Relaxed structures: P4/mmm TiAl(001) on Fm-3m CaSe(100)

9 cells of TiAl(001) on 4 of CaSe(100), with [010] along [011]; the film is strained by −0.5% and −0.5% in the plane and +0.8% along its normal. The learned potential PET-MAD placed the film on the substrate, for up to three pairs of terminations. DFT then relaxed up to 6 Å on each side of the interface, with the rest of the substrate held and the rest of the film rigid, and the same atoms of each slab alone.

The interface (27 Al, 28 Ca, 28 Se and 27 Ti atoms), relaxed in r2SCAN+rVV10:
110
Lattice="8.3727 0 0 0 8.3727 0 0 0 44.8" pbc="T T F"
Se 2.094 2.092 7.117
Se 6.28 2.092 7.117
Se 2.094 6.279 7.117
Se 6.28 6.279 7.117
Ca 0.001 4.185 7.229
Ca 4.187 4.185 7.229
Ca 0.001 8.372 7.229
Ca 4.187 8.372 7.229
Se 4.185 -0.001 10.123
Se 8.371 -0.001 10.123
Ca 2.094 2.093 10.082
Ca 6.28 2.093 10.082
Se 4.185 4.186 10.123
Se 8.371 4.186 10.123
Ca 2.094 6.279 10.082
Ca 6.28 6.279 10.082
Ca 0 0 13.061
Ca 4.186 0 13.061
Se 2.093 2.093 13.061
Se 6.279 2.093 13.061
Ca 0 4.186 13.061
Ca 4.186 4.186 13.061
Se 2.093 6.279 13.061
Se 6.279 6.279 13.061
Se 0 0 16.021
Se 4.186 0 16.021
Ca 2.093 2.093 16.021
Ca 6.279 2.093 16.021
Se 0 4.186 16.021
Se 4.186 4.186 16.021
Ca 2.093 6.279 16.021
Ca 6.279 6.279 16.021
Ca 0 0 18.981
Ca 4.186 0 18.981
Se 2.093 2.093 18.981
Se 6.279 2.093 18.981
Ca 0 4.186 18.981
Ca 4.186 4.186 18.981
Se 2.093 6.279 18.981
Se 6.279 6.279 18.981
Ca 2.093 2.093 21.844
Se 0.024 0.023 21.93
Se 4.163 0.023 21.93
Se 0.024 4.162 21.93
Se 4.163 4.162 21.93
Ca 6.28 6.279 21.903
Ca 6.28 2.093 21.994
Ca 2.093 6.279 21.994
Se 6.281 6.279 24.73
Ca 4.228 4.226 24.836
Ca 8.333 4.226 24.835
Ca 4.228 8.331 24.836
Ca 8.333 8.331 24.836
Se 6.281 2.092 25.047
Se 2.094 6.279 25.047
Se 2.094 2.093 25.788
Ti 6.281 6.28 27.438
Ti 6.281 0.73 27.613
Ti 6.281 3.455 27.613
Ti 0.733 6.279 27.613
Ti 3.458 6.279 27.613
Ti 0.715 0.713 27.845
Ti 3.475 0.713 27.846
Ti 0.715 3.473 27.846
Ti 3.475 3.473 27.846
Al 4.928 4.926 29.615
Al 7.635 4.925 29.615
Al 4.927 7.633 29.615
Al 7.635 7.633 29.615
Al 2.095 2.093 29.732
Al 4.925 2.093 29.664
Al 7.638 2.093 29.663
Al 2.095 4.923 29.663
Al 2.095 7.635 29.664
Ti 0.688 0.686 31.666
Ti 3.502 0.686 31.666
Ti 6.282 0.694 31.69
Ti 0.688 3.5 31.666
Ti 3.502 3.5 31.665
Ti 6.282 3.492 31.69
Ti 0.696 6.28 31.69
Ti 3.494 6.28 31.69
Ti 6.282 6.279 31.704
Al 2.095 2.094 33.69
Al 4.886 2.094 33.69
Al 7.677 2.094 33.69
Al 2.095 4.885 33.69
Al 4.886 4.885 33.69
Al 7.677 4.885 33.69
Al 2.095 7.675 33.69
Al 4.886 7.675 33.69
Al 7.677 7.675 33.69
Ti 0.699 0.698 35.744
Ti 3.49 0.698 35.744
Ti 6.281 0.698 35.744
Ti 0.699 3.489 35.744
Ti 3.49 3.489 35.744
Ti 6.281 3.489 35.744
Ti 0.699 6.28 35.744
Ti 3.49 6.28 35.744
Ti 6.281 6.28 35.744
Al 2.093 2.094 37.676
Al 4.884 2.094 37.676
Al 7.675 2.094 37.676
Al 2.093 4.885 37.676
Al 4.884 4.885 37.676
Al 7.675 4.885 37.676
Al 2.093 7.676 37.676
Al 4.884 7.676 37.676
Al 7.675 7.676 37.676

The strained slab of P4/mmm TiAl(001) alone (27 Al and 27 Ti atoms), relaxed in r2SCAN+rVV10:
54
Lattice="8.3727 0 0 0 8.3727 0 0 0 23.04" pbc="T T F"
Ti 0.703 0.695 6.529
Ti 3.493 0.696 6.529
Ti 6.284 0.696 6.529
Ti 0.702 3.487 6.529
Ti 3.493 3.487 6.528
Ti 6.285 3.487 6.529
Ti 0.702 6.279 6.53
Ti 3.493 6.278 6.529
Ti 6.285 6.278 6.529
Al 2.098 2.092 8.472
Al 4.889 2.091 8.473
Al 7.68 2.091 8.473
Al 2.098 4.882 8.473
Al 4.889 4.882 8.473
Al 7.68 4.882 8.473
Al 2.098 7.673 8.473
Al 4.889 7.673 8.473
Al 7.68 7.673 8.473
Ti 0.703 0.696 10.52
Ti 3.494 0.696 10.52
Ti 6.285 0.696 10.52
Ti 0.703 3.487 10.52
Ti 3.494 3.487 10.52
Ti 6.284 3.487 10.52
Ti 0.703 6.278 10.52
Ti 3.494 6.278 10.52
Ti 6.285 6.278 10.52
Al 2.099 2.091 12.521
Al 4.89 2.091 12.521
Al 7.681 2.091 12.521
Al 2.099 4.882 12.521
Al 4.89 4.882 12.521
Al 7.681 4.882 12.521
Al 2.099 7.673 12.521
Al 4.89 7.673 12.521
Al 7.681 7.673 12.521
Ti 0.703 0.696 14.575
Ti 3.494 0.696 14.575
Ti 6.285 0.696 14.575
Ti 0.703 3.487 14.575
Ti 3.494 3.487 14.575
Ti 6.285 3.487 14.575
Ti 0.703 6.278 14.575
Ti 3.494 6.278 14.575
Ti 6.285 6.278 14.575
Al 2.097 2.092 16.507
Al 4.888 2.092 16.507
Al 7.679 2.092 16.507
Al 2.097 4.883 16.507
Al 4.888 4.883 16.507
Al 7.679 4.883 16.507
Al 2.097 7.674 16.507
Al 4.888 7.674 16.507
Al 7.679 7.674 16.507

The interface (27 Al, 28 Ca, 28 Se and 27 Ti atoms), relaxed in r2SCAN+rVV10:
110
Lattice="8.3727 0 0 0 8.3727 0 0 0 44.8" pbc="T T F"
Se 2.094 2.092 7.129
Se 6.28 2.092 7.129
Se 2.094 6.279 7.129
Se 6.28 6.279 7.129
Ca 0.001 4.185 7.241
Ca 4.187 4.185 7.241
Ca 0.001 8.372 7.241
Ca 4.187 8.372 7.241
Se 4.185 -0.001 10.136
Se 8.371 -0.001 10.136
Ca 2.094 2.093 10.094
Ca 6.28 2.093 10.094
Se 4.185 4.186 10.136
Se 8.371 4.186 10.136
Ca 2.094 6.279 10.094
Ca 6.28 6.279 10.094
Ca 0 0 13.073
Ca 4.186 0 13.073
Se 2.093 2.093 13.073
Se 6.279 2.093 13.073
Ca 0 4.186 13.073
Ca 4.186 4.186 13.073
Se 2.093 6.279 13.073
Se 6.279 6.279 13.073
Se 0 0 16.034
Se 4.186 0 16.034
Ca 2.093 2.093 16.034
Ca 6.279 2.093 16.034
Se 0 4.186 16.034
Se 4.186 4.186 16.034
Ca 2.093 6.279 16.034
Ca 6.279 6.279 16.034
Ca 0 0 18.994
Ca 4.186 0 18.994
Se 2.093 2.093 18.994
Se 6.279 2.093 18.994
Ca 0 4.186 18.994
Ca 4.186 4.186 18.994
Se 2.093 6.279 18.994
Se 6.279 6.279 18.994
Ca 2.104 2.099 21.939
Ca 6.276 2.099 21.939
Se 0.003 4.184 21.94
Se 4.19 4.184 21.892
Ca 2.104 6.27 21.939
Ca 6.276 6.27 21.939
Se 4.19 8.371 21.94
Se 0.004 8.371 21.972
Ca 4.193 4.183 24.786
Se 2.15 2.14 24.912
Se 6.236 2.139 24.913
Ca 0.007 4.183 24.87
Se 2.151 6.225 24.912
Se 6.236 6.226 24.913
Ca 0.007 8.369 24.889
Ca 4.192 8.369 24.87
Al 2.731 2.701 27.612
Al 5.677 2.701 27.61
Al 2.731 5.647 27.614
Al 5.677 5.647 27.612
Al 0.018 2.73 27.842
Al 0.018 5.617 27.843
Al 2.761 8.36 27.843
Al 5.647 8.36 27.843
Al 0.018 8.36 27.908
Ti 4.204 4.174 29.406
Ti 4.204 1.417 29.609
Ti 1.447 4.173 29.61
Ti 6.961 4.173 29.609
Ti 4.204 6.931 29.61
Ti 1.432 1.401 29.736
Ti 6.976 1.401 29.735
Ti 1.432 6.946 29.736
Ti 6.976 6.946 29.735
Al 0.018 2.799 31.722
Al 2.831 2.8 31.706
Al 5.578 2.8 31.706
Al 0.018 5.548 31.722
Al 2.83 5.547 31.706
Al 5.578 5.547 31.706
Al 0.018 8.36 31.74
Al 2.83 8.36 31.722
Al 5.579 8.36 31.722
Ti 1.413 1.383 33.73
Ti 4.204 1.383 33.73
Ti 6.995 1.383 33.73
Ti 1.413 4.174 33.73
Ti 4.204 4.174 33.73
Ti 6.995 4.174 33.73
Ti 1.413 6.965 33.73
Ti 4.204 6.965 33.73
Ti 6.995 6.965 33.73
Al 0.018 2.781 35.759
Al 2.808 2.781 35.759
Al 5.599 2.781 35.759
Al 0.018 5.572 35.759
Al 2.808 5.572 35.759
Al 5.599 5.572 35.759
Al 0.018 8.363 35.759
Al 2.808 8.363 35.759
Al 5.599 8.363 35.759
Ti 1.409 1.381 37.693
Ti 4.2 1.381 37.693
Ti 6.991 1.381 37.693
Ti 1.409 4.172 37.693
Ti 4.2 4.172 37.693
Ti 6.991 4.172 37.693
Ti 1.409 6.963 37.693
Ti 4.2 6.963 37.693
Ti 6.991 6.963 37.693

The strained slab of P4/mmm TiAl(001) alone (27 Al and 27 Ti atoms), relaxed in r2SCAN+rVV10:
54
Lattice="8.3727 0 0 0 8.3727 0 0 0 23.04" pbc="T T F"
Al 0.017 2.777 6.567
Al 2.808 2.777 6.567
Al 5.599 2.777 6.567
Al 0.017 5.568 6.567
Al 2.808 5.568 6.567
Al 5.599 5.568 6.567
Al 0.017 8.359 6.567
Al 2.808 8.359 6.567
Al 5.599 8.359 6.567
Ti 1.412 1.382 8.476
Ti 4.203 1.382 8.476
Ti 6.994 1.382 8.476
Ti 1.412 4.173 8.476
Ti 4.203 4.173 8.476
Ti 6.994 4.173 8.476
Ti 1.412 6.964 8.476
Ti 4.203 6.964 8.476
Ti 6.994 6.964 8.476
Al 0.017 2.777 10.536
Al 2.808 2.777 10.536
Al 5.599 2.777 10.536
Al 0.017 5.568 10.536
Al 2.808 5.568 10.536
Al 5.599 5.568 10.536
Al 0.017 8.359 10.536
Al 2.808 8.359 10.536
Al 5.599 8.359 10.536
Ti 1.413 1.382 12.54
Ti 4.204 1.382 12.54
Ti 6.995 1.382 12.54
Ti 1.413 4.173 12.54
Ti 4.204 4.173 12.54
Ti 6.995 4.173 12.54
Ti 1.413 6.964 12.54
Ti 4.204 6.964 12.54
Ti 6.995 6.964 12.54
Al 0.017 2.78 14.569
Al 2.808 2.78 14.569
Al 5.599 2.78 14.569
Al 0.017 5.571 14.569
Al 2.808 5.571 14.569
Al 5.599 5.571 14.569
Al 0.017 8.362 14.569
Al 2.808 8.362 14.569
Al 5.599 8.362 14.569
Ti 1.409 1.38 16.504
Ti 4.2 1.38 16.504
Ti 6.991 1.38 16.504
Ti 1.409 4.171 16.504
Ti 4.2 4.171 16.504
Ti 6.991 4.171 16.504
Ti 1.409 6.962 16.504
Ti 4.2 6.962 16.504
Ti 6.991 6.962 16.504
